Relaxed surfaces of La27GePt17 (P1)

Miller indices refer to the conventional cell with roughly a = 9.1 Å, b = 9.1 Å, c = 17.4 Å, alpha = 90.0°, beta = 90.0°, gamma = 60.0°. A slab's termination, or an adsorbate's site, needn't be the most stable one. Unless it was free, the lattice is the bulk crystal's, which may come from another functional.

A (011) slab (2 Ge, 54 La and 34 Pt atoms, net moment 2 μB), relaxed in r2SCAN with the first 36 atoms held:
90
Lattice="9.0912 0 0 -4.4315 19.1926 0 0 0 28.926" pbc="T T F"
La 3.476 5.495 11.945
Pt 3.02 2.392 12.049
Pt -1.487 8.803 12.017
La -1.055 11.928 11.991
Pt 3.089 15.203 12.08
La 4.747 9.667 12.234
La 3.513 18.261 12.159
La 0.187 3.338 12.302
La 0.231 16.019 12.319
La 1.258 8.939 13.148
La -3.257 15.318 13.246
La 5.768 2.521 13.258
La 7.061 6.261 13.592
La 2.538 12.651 13.701
La -1.995 19.031 13.728
Pt 1.18 5.973 13.767
Pt 5.72 12.333 13.812
Pt 1.168 18.704 13.863
Pt -0.834 3.73 15.096
Pt 3.834 10.174 15.063
Pt -0.699 16.565 15.118
La 2.335 3.372 15.186
La -2.07 9.854 15.153
La 2.474 16.214 15.28
La 3.686 7.181 15.629
La 8.194 0.736 15.748
La -0.813 13.548 15.703
La 0.165 6.39 16.538
La 4.796 12.844 16.634
La 4.697 0.081 16.677
Pt 6.425 7.303 16.824
Pt 1.929 13.673 16.848
Pt 1.834 0.906 16.894
La 5.963 4.207 16.94
La 1.506 10.56 16.901
La -3.005 16.993 16.906
La 6.763 0.013 8.006
La 2.34 6.384 8.03
Pt 3.957 0.51 8.125
Pt -0.488 6.948 8.085
La -2.161 12.78 8.097
Pt 4.107 13.391 8.149
La -0.805 3.987 8.467
La 3.793 10.45 8.534
La -0.716 16.789 8.591
La 4.613 3.208 9.151
La 0.182 9.61 9.308
La 4.73 16.081 9.353
La 1.348 0.936 9.643
La 6.013 7.285 9.659
La 1.513 13.766 9.668
Pt 1.828 4.068 9.783
Pt 6.425 10.485 9.798
Pt 1.902 16.937 9.827
Pt 2.948 8.114 10.212
Pt -1.61 14.52 10.304
Ge 7.292 1.801 10.432
La 0.191 6.492 10.868
La 4.758 12.919 10.95
La 4.649 0.117 10.992
Pt 6.592 4.623 10.999
Pt 2.114 11.15 11.023
Pt -2.398 17.527 11.074
Ge 2.831 5.068 17.843
Pt -1.637 11.332 17.823
La 4.796 9.531 17.903
Pt 2.907 17.749 17.901
La 0.191 3.189 17.974
La 0.249 15.997 17.987
Pt 2.119 7.824 18.566
Pt 6.526 1.575 18.725
Pt -2.488 14.389 18.66
Pt 7.672 5.627 19.106
Pt 3.113 12.008 19.06
Pt -1.379 18.428 19.128
La -1.004 8.741 19.204
La 3.529 15.176 19.262
La 3.47 2.325 19.448
La 0.205 0.072 19.621
La 0.255 12.883 19.569
La 4.865 6.494 19.724
La 5.754 12.044 20.307
La 1.205 5.655 20.448
La 1.265 18.438 20.411
La 2.601 9.703 20.722
Pt 0.849 2.748 20.798
Pt 5.475 9.168 20.753
Pt 0.918 15.532 20.797
La 7.122 3.36 20.88
La -1.907 16.141 20.86

A (011) slab (2 Ge, 54 La and 34 Pt atoms, net moment 0.8 μB), relaxed in r2SCAN with the first 40 atoms held:
90
Lattice="9.0912 0 0 -4.4315 19.1926 0 0 0 30.2497" pbc="T T F"
Pt 3.02 2.392 12.049
La -1.055 11.928 11.991
Pt 3.089 15.203 12.08
La 4.747 9.667 12.234
La 3.513 18.261 12.159
La 0.187 3.338 12.302
La 0.231 16.019 12.319
La 1.258 8.939 13.148
La -3.257 15.318 13.246
La 5.768 2.521 13.258
La 7.061 6.261 13.592
La 2.538 12.651 13.701
La -1.995 19.031 13.728
Pt 1.18 5.973 13.767
Pt 5.72 12.333 13.812
Pt 1.168 18.704 13.863
Pt -0.834 3.73 15.096
Pt 3.834 10.174 15.063
Pt -0.699 16.565 15.118
La 2.335 3.372 15.186
La -2.07 9.854 15.153
La 2.474 16.214 15.28
La 3.686 7.181 15.629
La 8.194 0.736 15.748
La -0.813 13.548 15.703
La 0.165 6.39 16.538
La 4.796 12.844 16.634
La 4.697 0.081 16.677
Pt 6.425 7.303 16.824
Pt 1.929 13.673 16.848
Pt 1.834 0.906 16.894
La 5.963 4.207 16.94
La 1.506 10.56 16.901
La -3.005 16.993 16.906
Pt -1.63 11.32 17.735
Ge 2.799 5.009 17.771
Pt 2.906 17.748 17.802
La 4.803 9.648 17.978
La 0.193 3.25 18.128
La 0.263 16.068 18.095
La 2.366 6.385 8.033
Pt -0.474 6.955 8.09
La -2.204 12.787 8.067
Pt 4.055 13.391 8.147
Pt 3.63 0.529 8.2
La -0.828 4.059 8.518
La 3.792 10.434 8.537
La -0.847 16.786 8.583
La 4.551 16.112 9.245
La 4.587 3.165 9.254
La 0.167 9.619 9.277
La 1.447 13.675 9.633
La 6.04 7.29 9.665
La 1.371 0.934 9.813
Pt 1.823 4.119 9.788
Pt 6.417 10.489 9.784
Pt 1.74 16.676 9.972
Pt 2.976 8.111 10.217
Pt -1.673 14.507 10.29
Ge 7.317 1.835 10.383
La 4.868 0.04 10.728
La 0.257 6.525 10.896
La 4.759 12.954 10.935
Pt 6.599 4.643 11.019
Pt 2.11 11.139 11.023
Pt -2.55 17.467 11.074
La 3.541 5.492 11.982
Pt -1.473 8.815 11.992
Pt 2.198 7.809 18.496
Pt -2.467 14.375 18.703
Pt 6.54 1.632 18.762
La -0.895 8.811 19.048
Pt 3.118 11.993 19.131
La 3.541 15.141 19.244
Pt -1.362 18.444 19.16
La 3.495 2.32 19.456
La 4.845 6.517 19.544
La 0.258 12.886 19.55
La 0.218 0.077 19.592
Pt 7.721 5.834 19.559
La 5.741 12.037 20.415
La 1.313 18.479 20.41
La 1.317 5.714 20.538
Pt 0.887 2.752 20.846
Pt 5.539 9.118 20.793
La 2.516 9.638 20.793
Pt 0.955 15.538 20.824
La -1.898 16.144 20.891
La 7.133 3.443 20.993
La 7.244 7.513 22.199

A (101) slab (2 Ge, 54 La and 34 Pt atoms, net moment 0.2 μB), relaxed in r2SCAN with the first 36 atoms held:
90
Lattice="9.176 0 0 -4.4828 19.2583 0 0 0 28.6926" pbc="T T F"
Ge 1.715 0.767 11.904
La 5.933 4.148 11.914
La 1.355 10.527 11.922
La -3.25 16.885 11.916
Pt 6.358 7.234 11.952
Pt 1.765 13.623 12.023
La 0.075 6.412 12.203
La 4.653 12.747 12.205
La 0.189 19.145 12.168
La 8.043 0.709 13.112
La 3.612 7.124 13.112
La -1.008 13.43 13.154
La 2.39 3.475 13.562
La -2.265 9.747 13.58
La 2.321 16.159 13.63
Pt 8.274 3.689 13.679
Pt 3.684 10.096 13.721
Pt -0.884 16.487 13.702
Pt 1.042 5.87 14.972
Pt 5.618 12.253 14.994
Pt 1.085 18.7 14.994
La 6.989 6.164 15.105
La 2.421 12.606 15.129
La -2.11 19.031 15.054
La 5.704 2.5 15.551
La 1.149 8.882 15.568
La -3.481 15.23 15.603
La 0.08 3.163 16.45
La 4.669 9.575 16.497
La -0.003 16 16.516
Pt 2.952 2.338 16.699
Pt -1.621 8.716 16.715
La 3.385 5.457 16.773
La -1.234 11.806 16.793
Pt 2.929 15.2 16.797
La 3.469 18.301 16.778
La 7.069 3.264 8.034
La 2.468 9.701 8.022
La -2.087 16.125 8.035
Pt 0.72 2.697 8.126
Pt 5.317 9.116 8.055
Pt 0.731 15.521 8.086
La 1.01 5.635 8.475
La 5.622 12.041 8.487
La 1.038 18.419 8.537
La 4.665 6.44 9.231
La 0.089 12.829 9.246
La 0.011 0.043 9.306
La 3.348 2.322 9.608
La -1.232 8.755 9.573
La 3.336 15.127 9.611
Pt 7.532 5.595 9.733
Pt 2.966 11.985 9.747
Pt -1.617 18.414 9.815
Pt 6.42 1.526 10.201
Pt 1.896 7.928 10.186
Pt -2.694 14.318 10.189
La 0.065 3.188 10.918
La 4.654 9.536 10.854
La 0.036 15.875 10.913
Pt 2.709 4.971 10.958
Pt -1.863 11.309 10.965
Pt 2.766 17.68 10.995
Pt 6.598 4.637 17.716
Pt 2.032 11.016 17.743
Pt -2.541 17.506 17.706
La 4.67 0.021 17.754
La 0.082 6.41 17.801
La 4.639 12.775 17.821
Pt 7.407 1.668 18.495
Pt 2.868 8.031 18.496
Pt -1.706 14.423 18.505
Pt 1.772 3.994 18.925
Pt 6.369 10.372 18.971
Ge 1.84 16.76 18.958
La 1.381 0.836 19.084
La 5.986 7.231 19.095
La 1.38 13.62 19.089
La 4.649 3.121 19.418
La 0.081 9.516 19.446
La 4.736 15.9 19.401
La -0.867 3.943 20.197
La 3.732 10.307 20.236
La -0.887 16.774 20.218
Pt 4.05 0.424 20.543
Pt -0.558 6.855 20.613
Pt 4.027 13.251 20.614
La 2.279 6.272 20.66
La -2.304 12.681 20.663
La 2.398 19.166 20.677

A (11-1) slab (2 Ge, 54 La and 34 Pt atoms, net moment 1.2 μB), relaxed in r2SCAN with the first 36 atoms held:
90
Lattice="9.098 0 0 -4.3288 19.2598 0 0 0 28.8583" pbc="T T F"
La 1.485 12.04 11.915
La 5.914 5.575 12.035
Pt -2.537 15.376 12.028
La -2.93 18.5 12.014
Pt 6.361 2.504 12.065
Pt 1.842 8.886 12.11
La 4.694 9.747 12.206
La 0.145 3.354 12.298
La 0.348 16.186 12.309
La 3.631 2.63 13.238
La -0.905 9.06 13.226
La 3.896 15.605 13.23
La 2.36 6.347 13.681
La -2.037 12.843 13.697
La 2.581 19.251 13.689
Pt -0.827 6.067 13.826
Ge 3.893 12.414 13.821
Pt -0.593 18.904 13.821
Pt 5.669 10.356 15.033
Pt 1.125 3.869 15.107
Pt 1.309 16.737 15.095
La 7.041 3.562 15.23
La 2.521 9.915 15.222
La -1.877 16.437 15.225
La 1.195 0.858 15.707
La 5.799 7.303 15.688
La 1.395 13.693 15.683
La 4.707 0.207 16.624
La 0.176 6.549 16.636
La 4.865 12.963 16.709
Pt -1.369 13.852 16.792
Pt 7.586 1.016 16.865
La 3.484 4.33 16.905
Pt 3.056 7.41 16.876
La -1.083 10.689 16.894
La 3.658 17.188 16.881
La 2.496 0.037 8.092
Pt 5.323 0.611 8.144
La 7.027 6.44 8.098
La 2.613 12.885 8.075
Pt 5.444 13.46 8.118
Pt 0.77 7.023 8.163
La 5.675 10.523 8.548
La 1.051 4.107 8.569
La 1.271 16.936 8.563
La 4.663 3.269 9.349
La 0.174 9.704 9.318
La 4.88 16.164 9.33
La -1.032 13.864 9.636
La 7.928 1.011 9.676
La 3.363 7.393 9.683
Pt 7.522 4.16 9.837
Pt 3.043 10.576 9.781
Pt -1.357 17.008 9.822
Pt 1.913 1.796 10.274
Pt 6.493 8.204 10.262
Pt 2.072 14.633 10.264
La 4.676 0.167 10.956
La 0.077 6.593 10.971
Pt -1.704 11.27 11.034
La 4.805 13.067 10.951
Pt 2.757 4.81 11.067
Pt 2.973 17.68 11.056
Pt -2.266 17.954 17.823
Pt 6.641 5.093 17.856
Pt 2.181 11.495 17.859
La 0.204 3.317 17.977
La 4.712 9.713 17.95
La 0.424 16.158 17.954
Pt 2.927 1.756 18.613
Pt -1.592 8.118 18.626
Pt 3.028 14.54 18.628
Pt 1.88 5.758 19.103
Pt -2.639 12.147 19.104
Pt 2.087 18.645 19.061
La -2.896 15.377 19.217
La 6.032 2.533 19.255
La 1.473 8.896 19.256
La 0.202 13.035 19.524
La 0.173 0.213 19.575
La 4.748 6.627 19.591
La -0.751 5.808 20.358
La 3.815 12.25 20.355
La -0.526 18.688 20.35
Pt -0.448 2.885 20.783
La 2.381 3.488 20.833
Pt 4.094 9.306 20.772
La -2.179 9.872 20.804
La 2.549 16.363 20.842
Ge -0.347 15.701 20.933

A (001) slab (1 Ge, 27 La and 17 Pt atoms, net moment 0.9 μB), relaxed in r2SCAN with the first 19 atoms held:
45
Lattice="9.0912 0 0 -4.4672 7.9258 0 0 0 31.8493" pbc="T T F"
La 4.537 2.757 12.301
La -1.247 3.425 13.607
La 2.346 5.281 13.64
La -1.006 7.475 13.633
Pt 6.204 0.646 13.983
Pt 1.912 2.328 13.963
Pt 5.527 5.253 13.976
La -0.021 0.114 14.655
La 4.555 2.729 15.772
Pt 2.644 0.501 16.494
Pt 7.412 2.18 16.473
Pt 3.641 5.52 16.457
La 1.066 3.269 16.809
La -2.263 5.472 16.786
La 1.314 7.356 16.851
La -0.013 0.045 18.121
La 6.868 2.587 19.436
La 3.493 4.822 19.422
La 3.284 0.771 19.468
La -1.136 2.351 7.794
La 3.253 5.946 7.794
La -1.977 7.923 7.797
Pt 5.733 0.098 8.258
Pt 1.666 3.026 8.252
Pt -2.82 5.138 8.254
La 4.555 2.761 8.91
La 0.044 5.387 9.649
Pt 3.515 0.189 10.59
Pt 7.272 3.135 10.59
Pt 2.891 4.926 10.591
La 6.706 0.173 11.024
La 1.241 2.123 11.012
La 5.713 5.937 11.019
Pt 1 2.607 19.83
Pt -2.888 5.986 19.817
Pt 2.003 7.596 19.91
La -0.015 5.352 20.461
La -0.018 0.157 21.709
Pt -0.88 3.108 22.348
Pt -1.546 7.343 22.322
La 5.735 4.679 22.401
La 5.544 0.738 22.542
Ge 2.541 5.869 22.496
La 2.138 2.792 22.56
La -0.11 5.444 24.009
